Relaxed structures from a DFT study of HBr adsorbed on hydroxylated wurtzite ZnO(0001), with 5.6 bridging OH per nm²

They can include metastable forms and reference structures, such as a clean host or a free molecule. Learned potentials proposed many of the starting structures, and made any amorphous part.

A slab (H12O54Zn48), relaxed in r2SCAN+rVV10 with the first 54 atoms held:
114
Lattice="11.174 0 0 -5.587 9.677 0 0 0 29" pbc="T T F"
H 0.863 1.576 5
H 6.45 1.576 5
H 0.863 4.802 5
H 6.45 4.801 5
H 0.863 8.027 5
H 6.45 8.027 5
O 0.86 1.577 5.964
O 6.447 1.577 5.964
O 3.672 3.197 5.997
O 9.259 3.197 5.997
O 0.86 4.803 5.964
O 6.447 4.803 5.964
O -1.915 6.423 5.997
O 3.672 6.423 5.997
O 0.86 8.028 5.964
O 6.447 8.029 5.964
O -1.915 9.648 5.997
O 3.672 9.649 5.997
Zn 4.475 1.585 6.592
Zn 10.062 1.585 6.592
Zn 1.898 3.19 6.626
Zn 7.486 3.19 6.626
Zn -1.112 4.81 6.592
Zn 4.475 4.81 6.592
Zn -3.688 6.416 6.626
Zn 1.899 6.416 6.626
Zn -1.112 8.036 6.592
Zn 4.475 8.036 6.592
Zn -3.688 9.642 6.626
Zn 1.898 9.642 6.626
O 4.606 1.587 8.586
O 10.193 1.587 8.586
O 1.752 3.179 8.559
O 7.339 3.179 8.559
O -0.981 4.812 8.586
O 4.606 4.812 8.586
O 1.752 6.405 8.559
O 7.339 6.405 8.559
O -0.981 8.038 8.586
O 4.606 8.038 8.586
O -3.836 9.63 8.559
O 1.752 9.63 8.559
Zn 3.638 3.2 9.166
Zn 9.225 3.2 9.166
Zn -1.949 6.425 9.166
Zn 3.638 6.425 9.166
Zn -1.949 9.651 9.166
Zn 3.638 9.651 9.166
Zn 0.864 1.565 9.272
Zn 6.451 1.565 9.272
Zn 0.864 4.791 9.272
Zn 6.451 4.79 9.272
Zn 0.864 8.016 9.272
Zn 6.451 8.016 9.272
O 3.573 3.202 11.144
O 9.168 3.181 11.12
O -1.992 6.374 11.146
O 3.612 6.461 11.137
O -1.956 9.618 11.116
O 3.602 9.661 11.119
O 0.92 1.577 11.227
O 6.453 1.571 11.21
O 6.449 4.832 11.214
O 0.893 8.043 11.217
O 6.449 8.003 11.229
O 0.868 4.804 11.267
Zn 4.552 1.581 11.69
Zn 10.161 1.581 11.687
Zn 4.547 4.824 11.691
Zn -1.015 7.993 11.683
Zn -1.054 4.76 11.763
Zn 4.553 8.082 11.783
Zn 7.34 3.202 11.881
Zn 1.803 6.444 11.902
Zn -3.774 9.6 11.867
Zn 1.807 9.659 11.942
Zn 1.778 3.19 11.971
Zn 7.372 6.414 11.971
O -0.911 1.637 13.592
O 4.493 1.57 13.619
O 4.463 4.844 13.621
O -1.009 7.912 13.612
O -1.087 4.631 13.727
O 4.505 8.189 13.721
O 7.252 3.241 13.831
O -3.68 9.533 13.832
O 7.39 0.012 13.906
O 1.824 6.485 13.911
O 7.401 6.409 13.975
O 1.753 3.204 14.074
Zn 3.722 3.199 14.338
Zn 3.74 6.511 14.313
Zn -1.802 9.563 14.285
Zn 0.844 1.427 14.383
Zn 9.129 3.045 14.361
Zn 0.736 4.91 14.409
Zn -1.86 6.329 14.353
Zn 9.308 0.177 14.539
Zn 6.28 1.596 14.513
Zn 6.23 4.821 14.546
Zn 0.742 8.09 14.503
Zn 6.294 8.037 14.602
O 0.084 0.056 15.716
O 5.292 3.184 15.699
O -0.257 6.236 15.706
O 5.296 6.43 15.698
O -0.272 9.566 15.673
O 8.902 1.768 15.88
H 8.123 1.857 16.436
H -0.139 0.256 16.628
H 5.15 3.182 16.649
H -0.362 6.091 16.65
H -0.425 9.476 16.617
H 5.179 6.442 16.652
